Relaxed structures from a DFT study of these cases:
- MoCl5 adsorbed on a full inhibitor layer of acetic acid (bound by AcOH → C2H3O* + O* + ½ H2; 3.9 per nm²), less one molecule per cell, on bare Mo(110)
- the reaction MoCl5 → MoCl4* + Cl* at a full inhibitor layer of acetic acid (bound by AcOH → C2H3O* + O* + ½ H2; 3.9 per nm²), less one molecule per cell, on bare Mo(110)
- the reaction MoCl5 → MoCl4* + Cl* at a full inhibitor layer of acetic acid (bound by AcOH → C2H3O* + O* + ½ H2; 3.9 per nm²) on bare Mo(110)
- MoCl5 adsorbed on a full inhibitor layer of acetic acid (bound by AcOH → C2H3O* + O* + ½ H2; 3.9 per nm²) on bare Mo(110)

They can include metastable forms and reference structures, such as a clean host or a free molecule. Learned potentials proposed many of the starting structures, and made any amorphous part.

A slab (C10Cl5H15Mo89O10, net moment 2.9 μB), relaxed in r2SCAN+rVV10 with the first 44 atoms held:
129
Lattice="12.9631 0 0 -6.1003 11.8623 0 0 0 25" pbc="T T F"
Mo 6.482 0 6
Mo 9.15 0.539 6
Mo 11.819 1.078 6
Mo 1.525 1.618 6
Mo 4.194 2.157 6
Mo 6.863 2.696 6
Mo 9.532 3.235 6
Mo -0.762 3.774 6
Mo 1.906 4.314 6
Mo 4.575 4.853 6
Mo 7.244 5.392 6
Mo -3.05 5.931 6
Mo -0.381 6.47 6
Mo 2.288 7.01 6
Mo 4.957 7.549 6
Mo 7.625 8.088 6
Mo -2.669 8.627 6
Mo 0 9.166 6
Mo 2.669 9.706 6
Mo 5.338 10.245 6
Mo -4.957 10.784 6
Mo -2.288 11.323 6
Mo 0 0 8.223
Mo 2.669 0.539 8.223
Mo 5.338 1.078 8.223
Mo 8.007 1.618 8.223
Mo 10.676 2.157 8.223
Mo 0.381 2.696 8.223
Mo 3.05 3.235 8.223
Mo 5.719 3.774 8.223
Mo 8.388 4.314 8.223
Mo -1.906 4.853 8.223
Mo 0.763 5.392 8.223
Mo 3.431 5.931 8.223
Mo 6.1 6.47 8.223
Mo 8.769 7.01 8.223
Mo -1.525 7.549 8.223
Mo 1.144 8.088 8.223
Mo 3.813 8.627 8.223
Mo 6.482 9.166 8.223
Mo -3.813 9.706 8.223
Mo -1.144 10.245 8.223
Mo 1.525 10.784 8.223
Mo 4.194 11.323 8.223
Mo 1.53 1.615 10.441
Mo 4.173 2.178 10.45
Mo 1.87 4.325 10.418
Mo 4.591 4.856 10.425
Mo 7.273 5.404 10.427
Mo 9.908 5.934 10.441
Mo 0.018 9.17 10.394
Mo 5.327 10.247 10.429
Mo -4.924 10.77 10.427
Mo 9.154 0.546 10.505
Mo 11.838 1.056 10.463
Mo 6.855 2.704 10.477
Mo 9.517 3.236 10.504
Mo -0.757 3.753 10.457
Mo -0.385 6.479 10.463
Mo 2.327 7.024 10.462
Mo 4.981 7.53 10.465
Mo 7.628 8.105 10.467
Mo -2.64 8.651 10.504
Mo 2.682 9.712 10.482
Mo -2.281 11.346 10.526
Mo 0.365 11.86 10.515
Mo 0.024 0.068 12.525
Mo 3.049 3.283 12.535
Mo 1.541 10.764 12.543
Mo 2.693 0.565 12.624
Mo 10.65 2.21 12.639
Mo 5.765 3.806 12.59
Mo 0.777 5.432 12.561
Mo 3.386 5.932 12.639
Mo -1.548 7.571 12.618
Mo 1.12 8.074 12.621
Mo 6.562 9.179 12.565
Mo 7.932 1.658 12.729
Mo 0.236 2.759 12.726
Mo 8.42 4.285 12.695
Mo -1.823 4.902 12.662
Mo 6.071 6.418 12.668
Mo 8.822 6.996 12.68
Mo 3.946 8.713 12.715
Mo 4.316 11.24 12.734
Mo 5.381 1.121 12.839
Mo -3.848 9.744 12.803
Mo -1.171 10.234 12.778
O 8.788 0.067 13.787
O 1.847 6.583 13.822
O 4.552 7.046 13.823
O 9.148 2.792 13.875
O -0.26 4.35 13.9
O 7.281 7.599 14.045
O 3.661 1.883 14.11
O 11.661 0.362 14.21
C -0.506 1.467 14.245
C 4.48 3.04 14.151
O 9.457 5.504 14.182
C -2.461 6.426 14.193
C 7.893 8.851 14.303
O -3.575 11.257 14.349
C -2.39 10.634 14.479
Cl 0.598 9.568 14.61
Cl 6.515 1.092 15.202
Cl 3.966 9.637 15.176
C 4.512 3.645 15.523
H 5.067 4.584 15.508
C 0.028 1.756 15.614
H 0.8 2.526 15.589
C -1.937 6.657 15.576
H -1.066 7.316 15.567
C 7.663 9.224 15.734
Mo 2.202 11.303 15.725
H 3.492 3.852 15.863
H -5.108 10.281 15.896
C -2.064 10.399 15.927
H -1.628 5.7 16.009
H 6.631 8.997 16.014
H 0.443 0.842 16.05
H -1.57 9.449 16.108
H 4.983 2.973 16.242
H -2.71 7.094 16.214
H -0.795 2.094 16.251
H -1.378 11.178 16.276
H 8.319 8.643 16.393
H -2.973 10.462 16.526
Cl 9.686 1 16.711
Cl 1.325 10.42 17.703

A slab (C10Cl5H15Mo89O10, net moment 2 μB), relaxed in r2SCAN+rVV10 with the first 44 atoms held:
129
Lattice="12.9631 0 0 -6.1003 11.8623 0 0 0 25" pbc="T T F"
Mo 6.482 0 6
Mo 9.15 0.539 6
Mo 11.819 1.078 6
Mo 1.525 1.618 6
Mo 4.194 2.157 6
Mo 6.863 2.696 6
Mo 9.532 3.235 6
Mo -0.762 3.774 6
Mo 1.906 4.314 6
Mo 4.575 4.853 6
Mo 7.244 5.392 6
Mo -3.05 5.931 6
Mo -0.381 6.47 6
Mo 2.288 7.01 6
Mo 4.957 7.549 6
Mo 7.625 8.088 6
Mo -2.669 8.627 6
Mo 0 9.166 6
Mo 2.669 9.706 6
Mo 5.338 10.245 6
Mo -4.957 10.784 6
Mo -2.288 11.323 6
Mo 0 0 8.223
Mo 2.669 0.539 8.223
Mo 5.338 1.078 8.223
Mo 8.007 1.618 8.223
Mo 10.676 2.157 8.223
Mo 0.381 2.696 8.223
Mo 3.05 3.235 8.223
Mo 5.719 3.774 8.223
Mo 8.388 4.314 8.223
Mo -1.906 4.853 8.223
Mo 0.763 5.392 8.223
Mo 3.431 5.931 8.223
Mo 6.1 6.47 8.223
Mo 8.769 7.01 8.223
Mo -1.525 7.549 8.223
Mo 1.144 8.088 8.223
Mo 3.813 8.627 8.223
Mo 6.482 9.166 8.223
Mo -3.813 9.706 8.223
Mo -1.144 10.245 8.223
Mo 1.525 10.784 8.223
Mo 4.194 11.323 8.223
Mo 1.895 4.327 10.426
Mo 4.6 4.841 10.424
Mo 9.896 5.926 10.436
Mo 0.026 9.155 10.378
Mo 5.33 10.263 10.438
Mo 0.392 11.828 10.401
Mo 9.139 0.551 10.492
Mo 11.828 1.08 10.471
Mo 1.539 1.626 10.45
Mo 4.179 2.161 10.457
Mo 6.854 2.712 10.453
Mo 9.513 3.256 10.503
Mo -0.754 3.768 10.451
Mo 7.258 5.409 10.469
Mo -0.377 6.477 10.463
Mo 2.328 7.023 10.454
Mo 4.987 7.553 10.505
Mo 7.621 8.098 10.469
Mo -2.656 8.632 10.482
Mo 2.675 9.701 10.482
Mo -4.934 10.779 10.47
Mo -2.283 11.328 10.489
Mo 0.002 0.141 12.587
Mo 5.398 1.064 12.618
Mo 3.101 3.265 12.607
Mo 5.735 3.783 12.621
Mo 0.793 5.437 12.569
Mo 3.407 5.862 12.624
Mo -1.505 7.597 12.595
Mo 3.901 8.672 12.63
Mo -1.144 10.252 12.639
Mo 1.487 10.702 12.63
Mo 2.646 0.605 12.739
Mo 7.945 1.55 12.683
Mo 10.67 2.248 12.692
Mo 0.291 2.824 12.681
Mo 8.419 4.246 12.687
Mo -1.836 4.922 12.661
Mo 6.041 6.446 12.669
Mo 8.851 7.008 12.701
Mo 1.086 8.09 12.687
Mo 6.514 9.321 12.699
Mo -3.926 9.773 12.721
Mo 4.223 11.284 12.694
O 8.691 0.032 13.797
O 9.078 2.736 13.87
O -0.257 4.388 13.893
O 1.916 6.555 13.895
O 4.375 7.073 13.924
O 11.379 0.738 14.095
C 4.61 2.305 14.118
O 7.189 7.523 14.061
C -0.499 1.595 14.218
O 9.515 5.454 14.194
C -2.472 6.445 14.181
O 3.25 2.036 14.289
C 8.082 8.573 14.251
C -2.113 11.004 14.319
O -3.473 11.095 14.353
Cl 4.971 9.753 14.654
Cl 1.258 9.289 14.851
H 5.992 3.728 15.034
C 5.273 2.927 15.31
C -1.934 6.761 15.54
H -1.328 7.673 15.524
C -0.101 1.831 15.637
Mo 3.095 7.171 15.602
H -0.436 11.418 15.631
H 0.782 2.47 15.692
C 8.297 8.797 15.72
C -1.516 11.291 15.669
H 5.87 2.188 15.853
H -1.279 5.946 15.865
H -3.679 9.202 15.928
H 4.536 3.383 15.973
H 4.113 0.319 16.097
H 0.118 0.878 16.129
H 7.557 9.51 16.095
H -0.919 2.319 16.177
H -2.742 6.878 16.265
H 8.152 7.858 16.258
H -1.735 10.451 16.338
Cl 4.815 5.916 16.501
Cl 1.447 5.999 16.715
Cl 3.359 8.658 17.332

A slab (C10Cl5H15Mo89O10, net moment 2.5 μB), relaxed in r2SCAN+rVV10 with the first 44 atoms held:
129
Lattice="12.9631 0 0 -6.1003 11.8623 0 0 0 25" pbc="T T F"
Mo 6.482 0 6
Mo 9.15 0.539 6
Mo 11.819 1.078 6
Mo 1.525 1.618 6
Mo 4.194 2.157 6
Mo 6.863 2.696 6
Mo 9.532 3.235 6
Mo -0.762 3.774 6
Mo 1.906 4.314 6
Mo 4.575 4.853 6
Mo 7.244 5.392 6
Mo -3.05 5.931 6
Mo -0.381 6.47 6
Mo 2.288 7.01 6
Mo 4.957 7.549 6
Mo 7.625 8.088 6
Mo -2.669 8.627 6
Mo 0 9.166 6
Mo 2.669 9.706 6
Mo 5.338 10.245 6
Mo -4.957 10.784 6
Mo -2.288 11.323 6
Mo 0 0 8.223
Mo 2.669 0.539 8.223
Mo 5.338 1.078 8.223
Mo 8.007 1.618 8.223
Mo 10.676 2.157 8.223
Mo 0.381 2.696 8.223
Mo 3.05 3.235 8.223
Mo 5.719 3.774 8.223
Mo 8.388 4.314 8.223
Mo -1.906 4.853 8.223
Mo 0.763 5.392 8.223
Mo 3.431 5.931 8.223
Mo 6.1 6.47 8.223
Mo 8.769 7.01 8.223
Mo -1.525 7.549 8.223
Mo 1.144 8.088 8.223
Mo 3.813 8.627 8.223
Mo 6.482 9.166 8.223
Mo -3.813 9.706 8.223
Mo -1.144 10.245 8.223
Mo 1.525 10.784 8.223
Mo 4.194 11.323 8.223
Mo 1.535 1.627 10.447
Mo 1.883 4.332 10.417
Mo 4.601 4.841 10.424
Mo 7.271 5.396 10.446
Mo 9.889 5.93 10.444
Mo 0.024 9.17 10.391
Mo 5.325 10.253 10.442
Mo -4.916 10.784 10.442
Mo 0.388 11.825 10.446
Mo 9.146 0.546 10.513
Mo 11.832 1.066 10.471
Mo 4.183 2.161 10.456
Mo 6.856 2.704 10.462
Mo 9.519 3.241 10.512
Mo -0.764 3.758 10.451
Mo -0.389 6.484 10.463
Mo 2.326 7.025 10.46
Mo 4.982 7.528 10.468
Mo 7.614 8.107 10.47
Mo -2.642 8.643 10.495
Mo 2.687 9.704 10.483
Mo -2.287 11.342 10.5
Mo -0.009 0.083 12.542
Mo 3.067 3.285 12.574
Mo 5.737 3.8 12.59
Mo 0.762 5.453 12.556
Mo 3.372 5.896 12.642
Mo -1.521 7.594 12.592
Mo 6.579 9.19 12.584
Mo 1.511 10.756 12.581
Mo 2.65 0.621 12.702
Mo 5.378 1.125 12.687
Mo 7.928 1.579 12.721
Mo 10.654 2.213 12.677
Mo 0.259 2.802 12.689
Mo 8.409 4.252 12.704
Mo -1.849 4.909 12.661
Mo 6.057 6.409 12.655
Mo 8.836 7.029 12.732
Mo 1.112 8.092 12.651
Mo 3.925 8.671 12.678
Mo -3.894 9.769 12.723
Mo -1.145 10.257 12.746
Mo 4.273 11.217 12.752
O 1.849 6.586 13.824
O 4.53 7.021 13.801
O 8.714 0.015 13.931
O 9.1 2.747 13.883
O -0.262 4.376 13.889
O 11.504 0.618 14.128
C 4.531 2.441 14.147
O 7.093 7.65 14.066
C -0.456 1.552 14.212
O 9.463 5.483 14.202
C -2.461 6.415 14.175
O 3.189 2.065 14.262
C 8.108 8.59 14.26
O -3.625 11.151 14.316
C -2.267 11.026 14.36
Cl 0.657 9.656 14.677
Cl 4.302 9.696 14.985
H 5.906 3.823 15.128
C 4.958 3.292 15.314
H 0.991 2.371 15.549
C -1.902 6.704 15.534
H -1.211 7.552 15.506
C 0.075 1.779 15.587
H 4.183 4.021 15.568
C 8.288 8.825 15.73
C -1.795 11.299 15.76
H -0.759 11.61 15.82
H -1.344 5.83 15.885
Mo 2.589 11.333 15.94
H -3.712 9.271 15.956
H 0.284 0.823 16.077
H 7.505 9.502 16.088
H 3.668 0.21 16.2
H -0.669 2.313 16.186
H 5.153 2.656 16.183
H -2.7 6.921 16.247
Cl 7.208 1.215 16.313
H 8.179 7.88 16.269
H -1.906 10.391 16.366
Cl 10.359 0.546 17.04
Cl 1.983 9.903 17.64

A slab (C10Cl5H15Mo89O10, net moment 0.9 μB), relaxed in r2SCAN+rVV10 with the first 44 atoms held:
129
Lattice="12.9631 0 0 -6.1003 11.8623 0 0 0 25" pbc="T T F"
Mo 6.482 0 6
Mo 9.15 0.539 6
Mo 11.819 1.078 6
Mo 1.525 1.618 6
Mo 4.194 2.157 6
Mo 6.863 2.696 6
Mo 9.532 3.235 6
Mo -0.762 3.774 6
Mo 1.906 4.314 6
Mo 4.575 4.853 6
Mo 7.244 5.392 6
Mo -3.05 5.931 6
Mo -0.381 6.47 6
Mo 2.288 7.01 6
Mo 4.957 7.549 6
Mo 7.625 8.088 6
Mo -2.669 8.627 6
Mo 0 9.166 6
Mo 2.669 9.706 6
Mo 5.338 10.245 6
Mo -4.957 10.784 6
Mo -2.288 11.323 6
Mo 0 0 8.223
Mo 2.669 0.539 8.223
Mo 5.338 1.078 8.223
Mo 8.007 1.618 8.223
Mo 10.676 2.157 8.223
Mo 0.381 2.696 8.223
Mo 3.05 3.235 8.223
Mo 5.719 3.774 8.223
Mo 8.388 4.314 8.223
Mo -1.906 4.853 8.223
Mo 0.763 5.392 8.223
Mo 3.431 5.931 8.223
Mo 6.1 6.47 8.223
Mo 8.769 7.01 8.223
Mo -1.525 7.549 8.223
Mo 1.144 8.088 8.223
Mo 3.813 8.627 8.223
Mo 6.482 9.166 8.223
Mo -3.813 9.706 8.223
Mo -1.144 10.245 8.223
Mo 1.525 10.784 8.223
Mo 4.194 11.323 8.223
Mo 4.181 2.134 10.447
Mo 6.834 2.72 10.437
Mo 1.901 4.296 10.421
Mo 4.572 4.841 10.447
Mo 2.316 7.017 10.445
Mo 0.01 9.14 10.382
Mo 5.307 10.281 10.429
Mo -4.934 10.754 10.427
Mo 0.387 11.823 10.387
Mo 9.131 0.58 10.495
Mo 11.813 1.086 10.472
Mo 1.561 1.615 10.451
Mo 9.507 3.273 10.483
Mo -0.739 3.763 10.462
Mo 7.241 5.431 10.459
Mo 9.911 5.93 10.458
Mo -0.377 6.47 10.497
Mo 4.966 7.566 10.519
Mo 7.61 8.084 10.476
Mo -2.66 8.613 10.488
Mo 2.699 9.741 10.455
Mo -2.288 11.301 10.491
Mo 0.066 0.05 12.558
Mo 5.394 1.054 12.587
Mo 7.914 1.546 12.649
Mo 5.718 3.785 12.567
Mo 8.366 4.258 12.641
Mo 0.788 5.413 12.633
Mo 3.396 5.853 12.616
Mo 1.203 8.154 12.603
Mo -1.151 10.225 12.629
Mo 1.485 10.733 12.608
Mo 2.678 0.549 12.732
Mo 0.292 2.749 12.652
Mo 3.024 3.237 12.725
Mo -1.883 4.838 12.686
Mo 6.07 6.426 12.726
Mo 8.825 7.042 12.721
Mo -1.475 7.482 12.709
Mo 3.811 8.639 12.693
Mo 6.476 9.368 12.693
Mo -3.919 9.694 12.685
Mo 10.649 2.235 12.752
Mo 4.192 11.364 12.77
O 8.613 0.063 13.826
O 8.979 2.762 13.833
O -0.308 4.282 13.871
O 0.282 6.941 13.901
O 4.342 7.054 13.88
C 4.697 2.278 14.124
O 9.585 5.247 14.135
C 12.302 1.24 14.164
C -2.66 6.447 14.235
O 7.341 7.186 14.205
C 7.741 8.539 14.24
O 10.957 0.91 14.28
O 3.359 1.874 14.293
C -2.182 10.863 14.31
O -3.529 11.002 14.334
Cl 4.877 9.804 14.597
Cl 2.783 4.666 14.932
Mo 2.277 7.066 14.914
Cl 1.367 9.434 14.927
H 5.929 3.769 15.138
H 0.926 2.096 15.371
C 5.348 2.854 15.358
C -0.09 1.71 15.476
H -0.497 11.211 15.635
C -2.342 6.748 15.658
C 7.885 8.986 15.67
H -5.156 10.068 15.749
C -1.581 11.124 15.662
H 6.064 2.14 15.775
H -1.846 7.713 15.765
H -0.72 2.484 15.923
H -1.658 5.989 16.047
H 4.079 0.173 16.078
H 4.608 3.12 16.115
H -4.12 8.689 16.101
H -0.049 0.856 16.164
H -3.26 6.729 16.254
H 7.087 8.52 16.255
H -1.843 10.295 16.329
Cl 3.832 7.472 16.618
Cl 0.813 6.649 16.694
